Relaxed crystal structures

La2P4O13 (C2221), relaxed in r2SCAN:
{"group": "C222_1", "cell": {"a": 7.354, "b": 17.984, "c": 8.891}, "sites": [["La", "8c", 0.2484, 0.1456, 0.3599], ["P", "8c", 0.2052, 0.065, 0.7353], ["P", "8c", 0.2421, 0.3422, 0.4996], ["O", "4b", 0, 0.9079, 0.25], ["O", "8c", 0.0846, 0.1494, 0.0937], ["O", "8c", 0.0835, 0.3456, 0.6106], ["O", "8c", 0.2103, 0.387, 0.1177], ["O", "8c", 0.2187, 0.4161, 0.3981], ["O", "8c", 0.2175, 0.0169, 0.2866], ["O", "8c", 0.242, 0.276, 0.3972]]}

TlLaP2Se6 (P21/c), relaxed in r2SCAN:
{"group": "P2_1/c", "cell": {"a": 12.528, "b": 7.867, "c": 11.986, "beta": 109.7}, "sites": [["Tl", "4e", 0.129, 0.0943, 0.3734], ["La", "4e", 0.3494, 0.6042, 0.5953], ["P", "4e", 0.209, 0.6174, 0.2667], ["P", "4e", 0.3233, 0.0959, 0.7536], ["Se", "4e", 0.11, 0.5183, 0.3693], ["Se", "4e", 0.1273, 0.708, 0.0856], ["Se", "4e", 0.2134, 0.2141, 0.1385], ["Se", "4e", 0.3272, 0.6871, 0.865], ["Se", "4e", 0.4086, 0.1907, 0.9342], ["Se", "4e", 0.4468, 0.5251, 0.1837]]}

LaAsP4 (P21/m), relaxed in r2SCAN:
{"group": "P2_1/m", "cell": {"a": 5.132, "b": 9.862, "c": 5.597, "beta": 102.21}, "sites": [["La", "2e", 0.0085, 0.25, 0.1488], ["As", "2e", 0.7101, 0.25, 0.5921], ["P", "4f", 0.2975, 0.0265, 0.8989], ["P", "4f", 0.3803, 0.0841, 0.5507]]}

CsLaP2S6 (P21/c), relaxed in r2SCAN:
{"group": "P2_1/c", "cell": {"a": 12.874, "b": 7.608, "c": 11.6, "beta": 107.52}, "sites": [["Cs", "4e", 0.1117, 0.067, 0.3616], ["La", "4e", 0.3631, 0.6013, 0.6036], ["P", "4e", 0.2333, 0.6256, 0.2845], ["P", "4e", 0.3396, 0.0946, 0.7602], ["S", "4e", 0.1448, 0.5319, 0.3863], ["S", "4e", 0.1562, 0.7197, 0.1182], ["S", "4e", 0.2446, 0.2245, 0.1511], ["S", "4e", 0.3417, 0.6925, 0.8753], ["S", "4e", 0.415, 0.1823, 0.9304], ["S", "4e", 0.4488, 0.5243, 0.1889]]}

NaLaP2S6 (P-31c), relaxed in r2SCAN:
{"group": "P-31c", "cell": {"a": 6.701, "c": 13.504}, "sites": [["La", "2a", 0, 0, 0.25], ["Na", "2d", "2/3", "1/3", 0.25], ["P", "4f", "1/3", "2/3", 0.1675], ["S", "12i", 0.33, 0.3745, 0.1247]]}

LaZn2PN4 (I-42m), relaxed in r2SCAN:
{"group": "I-42m", "cell": {"a": 5.23, "c": 6.98}, "sites": [["La", "2a", 0, 0, 0], ["Zn", "4d", 0, 0.5, 0.25], ["P", "2b", 0, 0, 0.5], ["N", "8i", 0.1849, 0.1849, 0.3655]]}

LaMg2PN4 (I-42m), relaxed in r2SCAN:
{"group": "I-42m", "cell": {"a": 5.347, "c": 6.862}, "sites": [["La", "2a", 0, 0, 0], ["Mg", "4d", 0, 0.5, 0.25], ["P", "2b", 0, 0, 0.5], ["N", "8i", 0.1833, 0.1833, 0.3645]]}
